Relaxed structures from a DFT study of these cases:
- a (110) superlattice of perovskite SrTiO3 and SrZrO3; 1 and 1 cation planes in turn, stress-free
- perovskite SrZrO3; stress-free

They can include metastable forms, forms that only their symmetry keeps from distorting, and reference structures, such as a clean host or a free molecule. Many lattices were held, and may come from another functional. Learned potentials proposed many of the starting structures, and made any amorphous part.

A crystal, started in the perovskite structure (Sr2TiZrO6), loosely relaxed in PBEsol with the lattice free:
{"group": "Pc", "cell": {"a": 7.957, "b": 7.944, "c": 11.378, "beta": 134.3}, "sites": [["O", "2a", 0.007, 0.4909, 0.2834], ["O", "2a", 0.206, 0.2779, 0.2178], ["O", "2a", 0.2213, 0.2781, 0.7165], ["O", "2a", 0.2667, 0.2165, 0.4899], ["O", "2a", 0.2758, 0.217, 0.9994], ["O", "2a", 0.4855, 0.0083, 0.7734], ["O", "2a", 0.4988, 0.4917, 0.7212], ["O", "2a", 0.708, 0.2816, 0.9897], ["O", "2a", 0.7173, 0.284, 0.4993], ["O", "2a", 0.7635, 0.2203, 0.7751], ["O", "2a", 0.7798, 0.2198, 0.2746], ["O", "2a", 0.9792, 0.0077, 0.2102], ["Sr", "2a", 0.0237, 0.0021, 0.5132], ["Sr", "2a", 0.4821, 0.4974, 0.4956], ["Sr", "2a", 0.5306, 0.0033, 0.0212], ["Sr", "2a", 0.9819, 0.4986, 0.996], ["Ti", "2a", 0.0211, 0.2454, 0.2706], ["Ti", "2a", 0.5142, 0.2514, 0.7705], ["Zr", "2a", 0.4972, 0.2507, 0.2511], ["Zr", "2a", 0.9987, 0.2508, 0.7511]]}

A crystal, started in the perovskite structure (Sr2TiZrO6), loosely relaxed in PBEsol with the lattice free:
{"group": "P2_1/c", "cell": {"a": 7.956, "b": 8.127, "c": 11.251, "beta": 134.97}, "sites": [["O", "4e", 0.0645, 0.2358, 0.786], ["O", "4e", 0.2182, 0.5253, 0.9917], ["O", "4e", 0.22, 0.5408, 0.4918], ["O", "4e", 0.2631, 0.5282, 0.7719], ["O", "4e", 0.2635, 0.5409, 0.2714], ["O", "4e", 0.435, 0.2495, 0.2224], ["Sr", "4e", 0.0058, 0.7471, 0.0135], ["Sr", "4e", 0.4891, 0.7449, 0.0028], ["Ti", "4e", 0.0084, 0.0163, 0.7539], ["Zr", "4e", 0.4981, 0.5007, 0.7483]]}

A crystal, started in the perovskite structure (Sr2TiZrO6), relaxed in PBEsol with the lattice free:
{"group": "P2_1", "cell": {"a": 5.626, "b": 8.128, "c": 5.631, "beta": 90.07}, "sites": [["O", "2a", 0.0064, 0.0128, 0.9364], ["O", "2a", 0.2175, 0.2214, 0.264], ["O", "2a", 0.2225, 0.7902, 0.2622], ["O", "2a", 0.2623, 0.2884, 0.7796], ["O", "2a", 0.2666, 0.7241, 0.7821], ["O", "2a", 0.4895, 0.5034, 0.4356], ["Sr", "2a", 0.0161, 0.4967, 0.5106], ["Sr", "2a", 0.4794, 0.9962, 0.0053], ["Ti", "2a", 0.0013, 0.732, 0.0067], ["Zr", "2a", 0.4986, 0.2516, 0.4996]]}

A crystal, started in the perovskite structure (Sr2TiZrO6), relaxed in r2SCAN+rVV10 with the lattice free:
{"group": "P2_1", "cell": {"a": 5.635, "b": 8.139, "c": 5.648, "beta": 90.06}, "sites": [["O", "2a", 0.0049, 0.0127, 0.94], ["O", "2a", 0.2186, 0.2234, 0.2627], ["O", "2a", 0.2234, 0.788, 0.2611], ["O", "2a", 0.2611, 0.2863, 0.7786], ["O", "2a", 0.2652, 0.7258, 0.7809], ["O", "2a", 0.4913, 0.5033, 0.4388], ["Sr", "2a", 0.0136, 0.4968, 0.509], ["Sr", "2a", 0.4826, 0.9964, 0.0045], ["Ti", "2a", 0.0012, 0.7326, 0.0061], ["Zr", "2a", 0.4988, 0.2516, 0.4997]]}

A crystal, started in the perovskite structure (Sr2TiZrO6), relaxed in LDA with the lattice free:
{"group": "P2_1", "cell": {"a": 5.579, "b": 8.036, "c": 5.584, "beta": 90.1}, "sites": [["O", "2a", 0.0067, 0.0112, 0.9362], ["O", "2a", 0.2144, 0.22, 0.2667], ["O", "2a", 0.2197, 0.791, 0.2645], ["O", "2a", 0.2646, 0.2884, 0.7826], ["O", "2a", 0.2693, 0.7236, 0.7849], ["O", "2a", 0.4873, 0.5032, 0.4329], ["Sr", "2a", 0.0185, 0.4973, 0.5096], ["Sr", "2a", 0.4763, 0.9971, 0.0057], ["Ti", "2a", 0.0015, 0.7333, 0.0062], ["Zr", "2a", 0.4985, 0.2518, 0.4997]]}

A crystal, started in the perovskite structure (Sr2TiZrO6), loosely relaxed in PBEsol with the lattice free:
{"group": "Ccc2", "cell": {"a": 11.219, "b": 11.223, "c": 8.188}, "sites": [["O", "8d", 0.0226, 0.2499, 0.5114], ["O", "8d", 0.1013, 0.3893, 0.7755], ["O", "8d", 0.1032, 0.1108, 0.2365], ["O", "8d", 0.1361, 0.1448, 0.7824], ["O", "8d", 0.1388, 0.353, 0.2304], ["O", "8d", 0.2487, 0.4767, 0.5017], ["Sr", "4a", 0, 0, 0.4819], ["Sr", "4b", 0, 0.5, 0.0081], ["Sr", "4c", 0.25, 0.25, 0.4767], ["Sr", "4c", 0.25, 0.25, 0.999], ["Ti", "8d", 0.0029, 0.2491, 0.7309], ["Zr", "8d", 0.2493, 0.498, 0.7492]]}
